Relaxed structures from a DFT study of interstitial H near the interface of SiO2 on the polar faces of GaN

They can include metastable forms and reference structures, such as a clean host or a free molecule. Learned potentials proposed many of the starting structures, and made any amorphous part.

A periodic cell (Ga79H7N75O73Si33, charge +1), relaxed in r2SCAN:
267
Lattice="11.4786 0 0 -0.4415 11.4701 0 0.483 -0.349 25.1699" pbc="T T T"
N 2.285 8.847 0.416
N 8.446 7.201 0.5
N 4.579 11.111 0.583
N 9.357 4.181 0.672
N 6.209 4.881 0.687
N 3.215 5.715 0.663
N 0.098 6.476 0.686
N 5.404 8.019 0.668
N 1.874 0.461 0.833
N 0.986 3.466 0.832
N 10.692 9.561 0.818
N 7.707 10.355 0.83
N 10.299 1.185 0.891
N 7.179 1.927 0.88
N 4.085 2.712 0.946
Ga 4.055 9.35 1.215
Ga 7.999 5.433 1.256
Ga 1.848 7.07 1.258
Ga 10.239 7.736 1.256
Ga 7.192 8.554 1.329
Ga 1.008 10.09 1.32
Ga 6.744 0.111 1.383
Ga 3.7 0.87 1.359
Ga 8.963 2.428 1.431
Ga 2.736 3.979 1.429
Ga 11.099 4.737 1.353
Ga 4.982 6.219 1.362
Ga 0.544 1.7 1.5
Ga 5.856 3.178 1.511
Ga 9.439 10.888 1.493
N 8.035 5.491 3.231
N 1.884 7.041 3.224
N 10.236 7.771 3.234
N 4.076 9.315 3.204
N 6.735 0.119 3.334
N 3.663 0.886 3.323
N 2.75 3.977 3.349
N 11.127 4.721 3.303
N 4.969 6.253 3.287
N 7.175 8.534 3.271
N 1.006 10.067 3.272
N 0.568 1.674 3.412
N 8.936 2.435 3.375
N 5.851 3.192 3.414
N 9.402 10.843 3.409
Ga 3.2 5.766 3.944
Ga 0.103 6.518 3.903
Ga 8.49 7.256 3.933
Ga 5.399 8.049 3.921
Ga 2.334 8.813 3.926
Ga 10.726 9.538 3.948
Ga 1.895 0.373 3.97
Ga 10.272 1.167 4.027
Ga 7.175 1.899 4.006
Ga 4.068 2.677 4
Ga 0.981 3.472 3.994
Ga 9.357 4.237 3.958
Ga 6.297 4.994 3.979
Ga 7.621 10.315 3.974
Ga 4.53 11.076 3.963
N 1.882 0.375 5.915
N 7.159 1.911 5.936
N 4.064 2.689 5.942
N 0.985 3.458 5.919
N 9.357 4.241 5.903
N 6.29 4.998 5.917
N 3.217 5.758 5.882
N 0.116 6.517 5.867
N 8.492 7.27 5.89
N 5.412 8.044 5.885
N 2.338 8.822 5.881
N 10.735 9.552 5.894
N 7.622 10.318 5.922
N 4.533 11.084 5.918
N 10.272 1.159 5.965
Ga 8.925 2.448 6.539
Ga 11.134 4.726 6.531
Ga 1.895 7.033 6.504
Ga 10.258 7.785 6.537
Ga 6.743 0.124 6.572
Ga 3.639 0.887 6.56
Ga 0.582 1.668 6.569
Ga 5.845 3.211 6.559
Ga 2.737 3.989 6.557
Ga 8.041 5.504 6.593
Ga 4.971 6.267 6.574
Ga 7.175 8.541 6.571
Ga 4.1 9.305 6.574
Ga 1.003 10.074 6.577
Ga 9.402 10.813 6.551
N 1.921 7.038 8.427
N 6.755 0.131 8.525
N 3.635 0.894 8.507
N 0.597 1.661 8.52
N 8.911 2.447 8.463
N 5.835 3.221 8.501
N 2.709 4.003 8.494
N 11.131 4.707 8.47
N 4.98 6.266 8.533
N 10.253 7.79 8.487
N 7.188 8.549 8.533
N 4.118 9.307 8.543
N 1.008 10.083 8.55
N 9.425 10.802 8.496
N 8.023 5.502 8.552
Ga 10.258 1.166 9.02
Ga 0.151 6.513 9.001
Ga 7.155 1.94 9.138
Ga 4.04 2.721 9.07
Ga 9.363 4.214 9.133
Ga 2.327 8.787 9.146
Ga 4.537 11.123 9.133
Ga 1.898 0.389 9.232
Ga 0.967 3.452 9.19
Ga 6.256 4.977 9.244
Ga 3.205 5.765 9.181
Ga 8.502 7.277 9.204
Ga 5.452 8.02 9.212
Ga 10.739 9.535 9.213
Ga 7.665 10.333 9.175
N 10.225 1.179 10.895
N 0.221 6.517 10.863
N 3.98 2.755 10.953
N 7.119 1.95 11.084
N 9.349 4.202 11.07
N 3.22 5.76 11.103
N 2.366 8.794 11.093
N 7.733 10.361 11.121
N 4.53 11.145 11.117
N 0.894 3.424 11.21
N 8.503 7.266 11.179
N 5.48 8.047 11.231
N 1.922 0.402 11.283
N 6.212 4.951 11.254
N 10.787 9.482 11.254
Ga 4.12 9.334 11.493
Ga 11.1 4.838 11.605
Ga 6.795 0.155 11.712
Ga 3.741 1.043 11.743
Ga 0.426 1.567 11.713
Ga 8.916 2.412 11.671
Ga 5.715 3.115 11.733
Ga 10.345 7.588 11.674
Ga 9.533 10.903 11.684
Ga 2.711 3.995 11.8
Ga 8.012 5.446 11.777
Ga 1.887 6.994 11.79
Ga 7.266 8.614 11.9
Ga 1.093 10.032 11.925
Ga 4.909 6.262 11.96
O 10.632 6.044 13.052
O 10.969 0.336 13.186
O 4.89 2.054 13.214
H 2.719 3.943 13.325
H 1.676 6.936 13.299
O 8.944 1.997 13.436
O 6.653 -0.154 13.456
O 8.183 5.317 13.569
O 7.403 8.943 13.694
O 1.499 9.799 13.669
O 4.805 6.366 13.786
Si 9.609 5.586 14.245
Si 9.834 0.936 14.258
Si 7.084 10.366 14.416
Si 4.978 2.443 14.816
O 8.516 11.124 14.752
O 6.077 3.657 14.873
O 3.19 8.097 14.896
Si 2.415 9.516 14.95
O 10.145 4.256 14.964
O 3.572 10.666 14.983
Si 3.95 6.687 15.119
O 3.529 2.932 15.342
O 9.647 6.839 15.273
O 2.833 5.508 15.354
O 10.597 1.69 15.47
O 0.994 3.52 15.687
O 6.125 10.261 15.736
O 5.457 1.226 15.756
Si 10.906 3.216 15.935
Si 2.506 4.035 15.939
O 7.398 5.858 16.046
Si 4.763 11.107 15.996
Si 6.798 4.33 16.162
O 1.573 9.579 16.318
Si 8.55 6.964 16.441
O 4.817 6.814 16.528
O 7.918 3.305 16.709
O 8.228 8.545 16.662
O 10.54 9.907 16.875
O 5.641 4.464 17.3
O 10.368 3.366 17.476
O 2.635 4.1 17.534
Si 0.534 9.623 17.523
Si 9.059 9.671 17.497
O 4.252 10.85 17.514
O 8.147 10.994 17.695
Si 5.299 5.962 17.842
O 9.147 6.495 17.874
Si 8.838 3.221 18.049
O 0.556 8.202 18.328
O 0.962 10.827 18.55
O 6.624 6.454 18.689
O 8.595 1.843 18.843
Si 2.775 4.893 18.911
O 4.085 5.85 18.903
Si 4.923 -0.175 19.05
Si 8.052 0.334 19.007
O 9.412 9.213 19.022
O 8.373 4.384 19.093
Si 8.159 5.992 19.059
O 6.463 0.271 19.178
O 1.486 5.821 19.212
O 4.056 1.169 19.376
Si 1.014 7.318 19.606
O 2.966 3.703 19.986
O 4.071 10.039 20.023
Si 1.24 -0.11 20.077
O 1.685 1.439 20.315
Si 3.158 2.141 20.306
O 2.283 8.06 20.283
Si 9.475 10.119 20.371
O 8.202 11.107 20.356
O 8.614 6.638 20.466
O 10.749 11.107 20.511
O 11.254 7.135 20.659
Si 2.903 9.392 20.957
O 1.747 10.516 21.076
Si 9.791 7.377 21.295
O 9.512 8.962 21.49
O 4 2.31 21.723
O 5.399 0.042 22.302
O 3.255 8.96 22.501
H 4.496 3.89 22.623
Si 4.831 1.434 22.799
O 9.689 6.759 22.829
O 4.849 4.507 23.305
O 5.743 8.942 23.356
O 11.072 4.548 23.507
O 2.3 5.054 23.489
O 1.123 7.633 23.476
O 9.76 2.2 23.601
O 5.979 2.305 23.565
O 8.381 4.396 23.566
O 6.981 6.527 23.646
O 1.113 1.2 23.721
O 7.777 -0.251 23.794
O 4.325 6.884 23.767
O 8.291 8.625 23.816
Si 2.256 8.714 23.773
O 9.904 10.635 23.81
Ga 5.598 10.668 23.772
O 3.689 0.977 23.906
Ga 0.708 5.903 23.895
Si 8.54 7.047 23.932
O 1.57 10.191 23.865
Si 9.796 3.739 24.02
Ga 6.659 4 23.965
Ga 10.848 0.874 24.09
Si 3.697 5.441 24.081
Si 5.768 7.563 24.074
Si 2.283 0.263 24.249
Si 8.436 10.162 24.232
H 7.655 1.527 25.025
H 1.465 3.048 24.979
H 11.12 9.336 24.971
H 4.65 2.363 25.103

A periodic cell (Ga79H7N75O73Si33, charge -1), relaxed in r2SCAN:
267
Lattice="11.4786 0 0 -0.4415 11.4701 0 0.483 -0.349 25.1699" pbc="T T T"
N 8.457 7.213 0.526
N 2.305 8.858 0.46
N 4.583 11.119 0.625
N 9.37 4.193 0.713
N 6.203 4.905 0.69
N 0.142 6.466 0.715
N 5.402 8.024 0.711
N 10.699 9.555 0.843
N 1.859 0.44 0.867
N 10.297 1.191 0.927
N 7.179 1.941 0.91
N 0.991 3.456 0.87
N 7.708 10.363 0.859
N 4.07 2.718 0.989
N 3.196 5.755 1.029
Ga 7.976 5.433 1.246
Ga 10.266 7.712 1.244
Ga 4.066 9.347 1.242
Ga 1.91 7.039 1.288
Ga 7.183 8.552 1.34
Ga 1.021 10.071 1.346
Ga 6.744 0.128 1.398
Ga 3.694 0.886 1.359
Ga 8.961 2.444 1.448
Ga 2.746 4.032 1.45
Ga 11.12 4.741 1.377
Ga 4.937 6.205 1.375
Ga 0.552 1.703 1.52
Ga 5.843 3.213 1.495
Ga 9.445 10.886 1.508
N 10.236 7.77 3.248
N 4.079 9.318 3.247
N 3.664 0.882 3.349
N 11.134 4.723 3.341
N 8.044 5.491 3.251
N 1.853 7.08 3.32
N 7.181 8.545 3.295
N 1.006 10.074 3.307
N 6.739 0.125 3.361
N 0.562 1.672 3.442
N 8.938 2.438 3.404
N 5.854 3.199 3.429
N 2.741 3.94 3.425
N 5.013 6.267 3.36
N 9.405 10.843 3.434
Ga 3.203 5.77 3.878
Ga 0.105 6.526 3.926
Ga 8.492 7.256 3.931
Ga 5.406 8.047 3.94
Ga 1.897 0.379 3.979
Ga 10.272 1.168 4.035
Ga 7.17 1.911 4.008
Ga 4.07 2.678 4.008
Ga 0.986 3.47 4.019
Ga 9.361 4.244 3.964
Ga 6.304 4.999 3.992
Ga 2.333 8.82 3.96
Ga 10.729 9.531 3.954
Ga 7.623 10.318 3.98
Ga 4.53 11.077 3.97
N 1.883 0.378 5.94
N 9.357 4.241 5.926
N 6.299 4.992 5.949
N 3.219 5.759 5.884
N 0.107 6.516 5.909
N 8.492 7.272 5.909
N 5.417 8.053 5.923
N 2.342 8.833 5.929
N 10.735 9.551 5.917
N 7.625 10.32 5.943
N 4.536 11.087 5.944
N 10.273 1.158 5.989
N 7.163 1.912 5.955
N 4.074 2.684 5.973
N 0.978 3.455 5.958
Ga 8.926 2.449 6.543
Ga 2.744 3.997 6.543
Ga 11.132 4.726 6.543
Ga 1.902 7.027 6.497
Ga 10.256 7.784 6.547
Ga 6.745 0.126 6.575
Ga 3.642 0.89 6.566
Ga 0.582 1.668 6.578
Ga 5.848 3.211 6.566
Ga 8.042 5.505 6.599
Ga 4.965 6.264 6.561
Ga 7.178 8.541 6.578
Ga 4.104 9.309 6.589
Ga 1.003 10.077 6.587
Ga 9.403 10.814 6.555
N 1.922 7.036 8.439
N 6.757 0.131 8.542
N 3.635 0.892 8.526
N 0.597 1.659 8.543
N 8.912 2.446 8.479
N 5.838 3.218 8.521
N 2.712 4.002 8.502
N 11.13 4.707 8.495
N 4.981 6.264 8.543
N 10.252 7.792 8.509
N 9.424 10.803 8.513
N 8.026 5.503 8.572
N 7.191 8.55 8.553
N 4.12 9.309 8.572
N 1.005 10.084 8.572
Ga 10.258 1.166 9.027
Ga 0.154 6.514 9.003
Ga 7.157 1.94 9.144
Ga 4.04 2.722 9.069
Ga 9.363 4.212 9.14
Ga 2.325 8.784 9.147
Ga 4.539 11.125 9.138
Ga 1.899 0.387 9.235
Ga 0.972 3.454 9.186
Ga 6.256 4.977 9.241
Ga 3.207 5.764 9.178
Ga 8.503 7.276 9.211
Ga 5.453 8.015 9.21
Ga 10.737 9.536 9.217
Ga 7.665 10.332 9.18
N 10.225 1.177 10.909
N 0.219 6.516 10.873
N 3.98 2.752 10.96
N 7.12 1.947 11.098
N 9.349 4.197 11.084
N 3.22 5.759 11.109
N 2.364 8.79 11.103
N 7.732 10.36 11.135
N 4.529 11.143 11.13
N 0.897 3.425 11.221
N 8.503 7.263 11.196
N 5.48 8.043 11.242
N 1.921 0.399 11.301
N 6.211 4.947 11.263
N 10.785 9.48 11.266
Ga 4.12 9.33 11.483
Ga 11.101 4.835 11.606
Ga 6.792 0.152 11.717
Ga 3.738 1.04 11.746
Ga 0.43 1.571 11.706
Ga 8.915 2.409 11.681
Ga 5.713 3.113 11.733
Ga 10.345 7.59 11.674
Ga 9.531 10.9 11.692
Ga 2.714 3.994 11.802
Ga 8.01 5.441 11.779
Ga 1.888 6.991 11.793
Ga 7.264 8.612 11.904
Ga 1.091 10.027 11.928
Ga 4.909 6.258 11.959
O 10.636 6.031 13.066
O 10.953 0.313 13.204
O 4.878 2.046 13.225
H 2.729 3.941 13.329
H 1.679 6.928 13.303
O 6.65 -0.148 13.466
O 8.94 1.991 13.45
O 8.181 5.306 13.573
O 7.394 8.943 13.702
O 1.482 9.779 13.677
O 4.811 6.35 13.79
Si 9.607 5.576 14.249
Si 9.825 0.925 14.268
Si 7.071 10.363 14.423
Si 4.967 2.43 14.824
O 8.498 11.123 14.776
O 6.077 3.634 14.879
O 3.202 8.09 14.892
O 10.135 4.247 14.978
Si 2.402 9.496 14.953
O 3.546 10.659 14.995
Si 3.953 6.675 15.118
O 2.827 5.503 15.346
O 9.637 6.83 15.278
O 3.524 2.931 15.359
O 10.593 1.679 15.478
O 0.988 3.512 15.682
O 6.103 10.247 15.735
O 5.437 1.21 15.766
Si 10.902 3.206 15.941
Si 2.498 4.037 15.948
O 7.394 5.835 16.041
Si 4.742 11.091 16.008
Si 6.796 4.309 16.168
O 1.549 9.529 16.314
Si 8.539 6.944 16.446
O 4.821 6.796 16.524
O 7.916 3.285 16.715
O 8.202 8.523 16.663
O 10.518 9.869 16.869
O 5.636 4.445 17.3
O 10.366 3.355 17.482
O 2.606 4.122 17.536
Si 0.51 9.571 17.523
Si 9.036 9.649 17.498
O 4.239 10.818 17.52
O 8.129 10.977 17.689
Si 5.294 5.944 17.845
O 9.14 6.471 17.872
Si 8.836 3.204 18.057
O 0.524 8.146 18.311
O 0.944 10.769 18.544
O 6.624 6.438 18.678
O 8.6 1.82 18.838
Si 2.769 4.879 18.938
O 4.077 5.84 18.892
Si 8.032 0.318 19.004
O 9.38 9.189 19.018
Si 4.897 -0.169 19.054
O 8.37 4.367 19.094
Si 8.155 5.977 19.069
O 6.443 0.283 19.151
O 1.489 5.816 19.249
O 4.016 1.168 19.321
Si 1.001 7.312 19.625
O 2.953 3.668 19.972
O 4.058 10.057 20.039
Si 1.212 -0.128 20.06
O 1.624 1.43 20.221
Si 3.115 2.102 20.307
O 2.252 8.109 20.26
O 8.169 11.079 20.347
Si 9.447 10.096 20.371
O 8.614 6.629 20.461
O 10.716 11.087 20.477
O 11.239 7.134 20.666
Si 2.887 9.413 20.981
O 1.728 10.54 21.081
Si 9.781 7.358 21.325
H 3.582 6.068 21.524
O 9.497 8.948 21.488
O 3.857 2.157 21.731
O 5.422 0.103 22.345
O 3.267 8.971 22.5
O 5.192 4.669 22.819
O 9.664 6.748 22.835
Si 4.787 1.482 22.854
Si 3.857 5.547 22.87
O 5.734 8.956 23.444
O 2.498 4.915 23.48
O 1.238 7.54 23.489
O 9.79 2.239 23.618
O 8.383 4.422 23.635
O 11.115 4.576 23.576
O 1.116 1.15 23.727
O 5.879 2.347 23.682
O 6.993 6.58 23.687
O 7.781 -0.239 23.821
O 4.302 6.847 23.815
O 8.343 8.647 23.832
Si 2.316 8.666 23.818
Ga 5.591 10.699 23.802
O 9.904 10.663 23.834
Ga 6.556 4.135 23.876
Ga 0.955 5.773 23.948
O 1.581 10.135 23.893
O 3.689 0.916 23.969
Si 8.543 7.062 23.962
Ga 10.849 0.901 24.127
Si 9.81 3.78 24.055
Si 5.724 7.543 24.119
Si 2.277 0.215 24.277
Si 8.44 10.177 24.262
H 1.505 3.052 25.017
H 11.138 9.34 24.998
H 7.643 1.567 25.054
H 4.652 2.411 25.144

A periodic cell (Ga79H7N75O73Si33, charge +1), relaxed in r2SCAN:
267
Lattice="11.4786 0 0 -0.4415 11.4701 0 0.483 -0.349 25.1699" pbc="T T T"
N 2.291 8.864 0.413
N 8.45 7.212 0.506
N 4.587 11.125 0.584
N 9.374 4.195 0.666
N 6.231 4.889 0.707
N 3.181 5.737 0.659
N 0.092 6.494 0.683
N 5.398 8.019 0.662
N 1.876 0.471 0.835
N 0.992 3.474 0.837
N 10.697 9.571 0.819
N 7.71 10.363 0.828
N 10.305 1.196 0.89
N 7.189 1.936 0.88
N 4.098 2.731 0.946
Ga 4.066 9.364 1.211
Ga 3.709 0.888 1.346
Ga 8.001 5.438 1.258
Ga 1.856 7.092 1.254
Ga 10.226 7.757 1.278
Ga 7.185 8.562 1.327
Ga 1.013 10.105 1.32
Ga 6.749 0.124 1.381
Ga 8.968 2.439 1.428
Ga 2.746 3.987 1.429
Ga 11.106 4.742 1.361
Ga 4.991 6.215 1.359
Ga 0.549 1.704 1.507
Ga 5.869 3.192 1.512
Ga 9.439 10.9 1.494
N 8.044 5.5 3.238
N 1.882 7.052 3.22
N 10.238 7.781 3.242
N 4.079 9.324 3.202
N 6.74 0.127 3.334
N 3.667 0.897 3.318
N 2.752 3.986 3.349
N 11.133 4.733 3.304
N 4.968 6.26 3.286
N 7.176 8.542 3.269
N 1.009 10.076 3.272
N 0.571 1.683 3.416
N 8.941 2.446 3.373
N 5.856 3.199 3.42
N 9.405 10.852 3.41
Ga 3.2 5.776 3.943
Ga 0.107 6.528 3.909
Ga 8.489 7.264 3.938
Ga 5.399 8.056 3.919
Ga 2.337 8.823 3.926
Ga 1.902 0.383 3.969
Ga 10.274 1.176 4.029
Ga 7.179 1.908 4.006
Ga 4.073 2.685 3.999
Ga 0.986 3.48 3.996
Ga 9.36 4.246 3.962
Ga 6.301 5.001 3.976
Ga 10.73 9.551 3.952
Ga 7.622 10.322 3.974
Ga 4.533 11.087 3.958
N 1.886 0.382 5.915
N 7.164 1.918 5.937
N 4.067 2.696 5.942
N 0.987 3.465 5.92
N 9.361 4.248 5.906
N 6.293 5.005 5.917
N 3.218 5.765 5.881
N 0.118 6.524 5.869
N 8.495 7.277 5.893
N 5.415 8.05 5.883
N 2.341 8.828 5.881
N 10.738 9.559 5.896
N 7.625 10.324 5.922
N 4.536 11.091 5.915
N 10.275 1.165 5.967
Ga 8.929 2.454 6.542
Ga 11.138 4.732 6.535
Ga 1.898 7.04 6.506
Ga 10.26 7.792 6.54
Ga 6.746 0.13 6.571
Ga 3.643 0.894 6.559
Ga 0.586 1.674 6.57
Ga 5.848 3.218 6.558
Ga 2.741 3.996 6.558
Ga 8.043 5.51 6.594
Ga 4.974 6.273 6.573
Ga 7.177 8.547 6.572
Ga 4.103 9.312 6.572
Ga 1.007 10.081 6.578
Ga 9.404 10.82 6.551
N 1.924 7.042 8.429
N 6.758 0.135 8.523
N 3.638 0.899 8.506
N 0.601 1.666 8.521
N 8.915 2.452 8.465
N 5.838 3.226 8.501
N 2.712 4.008 8.494
N 11.134 4.712 8.473
N 4.982 6.27 8.532
N 10.256 7.794 8.488
N 7.19 8.553 8.533
N 4.121 9.312 8.541
N 1.011 10.088 8.55
N 9.428 10.807 8.495
N 8.026 5.505 8.553
Ga 10.262 1.17 9.021
Ga 0.154 6.518 9.005
Ga 7.158 1.945 9.137
Ga 4.043 2.726 9.069
Ga 9.366 4.218 9.136
Ga 2.33 8.791 9.146
Ga 4.54 11.128 9.131
Ga 1.902 0.393 9.232
Ga 0.97 3.456 9.192
Ga 6.258 4.981 9.245
Ga 3.209 5.769 9.183
Ga 8.505 7.28 9.203
Ga 5.453 8.024 9.212
Ga 10.742 9.539 9.212
Ga 7.667 10.337 9.172
N 10.228 1.181 10.896
N 0.223 6.519 10.868
N 3.983 2.758 10.952
N 7.122 1.953 11.083
N 9.352 4.204 11.074
N 3.224 5.762 11.104
N 2.37 8.795 11.092
N 7.736 10.363 11.118
N 4.532 11.148 11.113
N 0.897 3.427 11.213
N 8.506 7.266 11.178
N 5.481 8.048 11.232
N 1.925 0.403 11.286
N 6.214 4.954 11.256
N 10.789 9.483 11.251
Ga 4.124 9.338 11.491
Ga 11.103 4.841 11.61
Ga 6.797 0.156 11.708
Ga 3.744 1.045 11.743
Ga 0.429 1.569 11.713
Ga 8.918 2.413 11.673
Ga 5.717 3.117 11.732
Ga 10.347 7.591 11.676
Ga 9.535 10.904 11.684
Ga 2.714 3.997 11.802
Ga 8.014 5.447 11.78
Ga 1.892 6.996 11.792
Ga 7.27 8.615 11.894
Ga 1.095 10.031 11.923
Ga 4.911 6.263 11.968
O 10.632 6.045 13.059
O 10.966 0.328 13.188
O 4.89 2.049 13.211
H 2.726 3.944 13.327
H 1.686 6.93 13.302
O 6.651 -0.167 13.45
O 8.941 1.989 13.437
O 8.183 5.317 13.572
O 7.415 8.935 13.687
O 1.491 9.766 13.665
O 4.804 6.36 13.795
Si 9.831 0.929 14.259
Si 9.611 5.579 14.25
Si 7.084 10.355 14.409
Si 4.976 2.426 14.815
O 8.509 11.119 14.754
O 6.076 3.639 14.881
O 3.185 8.077 14.924
Si 2.405 9.494 14.949
O 10.147 4.242 14.96
O 3.561 10.646 14.969
Si 3.954 6.67 15.135
O 3.526 2.91 15.344
O 9.647 6.82 15.293
O 2.84 5.487 15.369
O 10.595 1.679 15.471
O 5.456 1.202 15.744
O 0.994 3.508 15.693
O 6.117 10.237 15.721
Si 10.905 3.205 15.935
Si 2.509 4.014 15.949
Si 4.757 11.085 15.979
O 7.4 5.826 16.06
Si 6.798 4.301 16.176
O 1.548 9.565 16.308
O 4.822 6.787 16.546
Si 8.545 6.938 16.456
O 7.916 3.273 16.72
O 8.2 8.515 16.667
O 10.508 9.876 16.866
O 5.643 4.435 17.315
O 10.369 3.356 17.476
O 2.637 4.067 17.546
Si 0.505 9.602 17.509
Si 9.029 9.646 17.495
O 4.248 10.826 17.495
O 8.116 10.968 17.694
Si 5.3 5.932 17.86
O 9.142 6.479 17.893
Si 8.843 3.196 18.056
O 0.537 8.185 18.323
O 0.925 10.807 18.531
O 6.624 6.422 18.713
O 8.613 1.814 18.846
Si 2.763 4.869 18.919
O 4.083 5.813 18.918
Si 4.897 -0.156 19.021
Si 8.028 0.319 19.003
O 9.385 9.187 19.02
O 8.38 4.356 19.103
Si 8.16 5.964 19.078
O 6.436 0.301 19.16
O 1.483 5.815 19.211
O 4.011 1.186 19.294
Si 1.016 7.315 19.6
O 2.891 3.693 20.02
O 4.042 10.069 20.006
Si 1.199 -0.127 20.055
O 1.64 1.421 20.27
Si 3.121 2.111 20.283
O 2.288 8.059 20.267
Si 9.442 10.1 20.364
O 8.156 11.07 20.352
O 8.632 6.599 20.491
O 10.706 11.099 20.491
O 11.27 7.126 20.676
Si 2.889 9.405 20.94
O 1.7 10.496 21.058
Si 9.803 7.364 21.302
O 9.506 8.945 21.486
O 3.915 2.209 21.696
O 5.359 0.043 22.303
O 3.262 8.977 22.478
H 2.334 4.489 22.663
Si 4.825 1.466 22.791
O 9.733 6.766 22.861
O 4.917 4.456 23.443
O 1.188 7.615 23.444
O 5.744 8.968 23.375
O 11.115 4.531 23.492
O 2.345 5.051 23.455
O 6.037 2.237 23.56
O 9.788 2.216 23.583
O 8.382 4.413 23.591
O 6.989 6.562 23.632
O 1.125 1.212 23.718
O 7.794 -0.24 23.784
O 4.294 6.914 23.754
O 8.319 8.638 23.811
Si 2.295 8.728 23.769
O 9.918 10.643 23.813
Ga 5.606 10.707 23.759
O 3.701 1.005 23.938
Ga 6.622 3.987 23.939
Ga 0.572 5.994 23.924
Si 8.541 7.059 23.939
O 1.59 10.198 23.863
Si 9.797 3.749 24.018
Ga 10.859 0.883 24.09
Si 3.855 5.402 24.091
Si 5.76 7.575 24.063
Si 2.3 0.276 24.248
Si 8.446 10.173 24.23
H 7.645 1.545 25.024
H 1.458 3.024 24.989
H 11.116 9.353 24.974
H 4.667 2.394 25.101
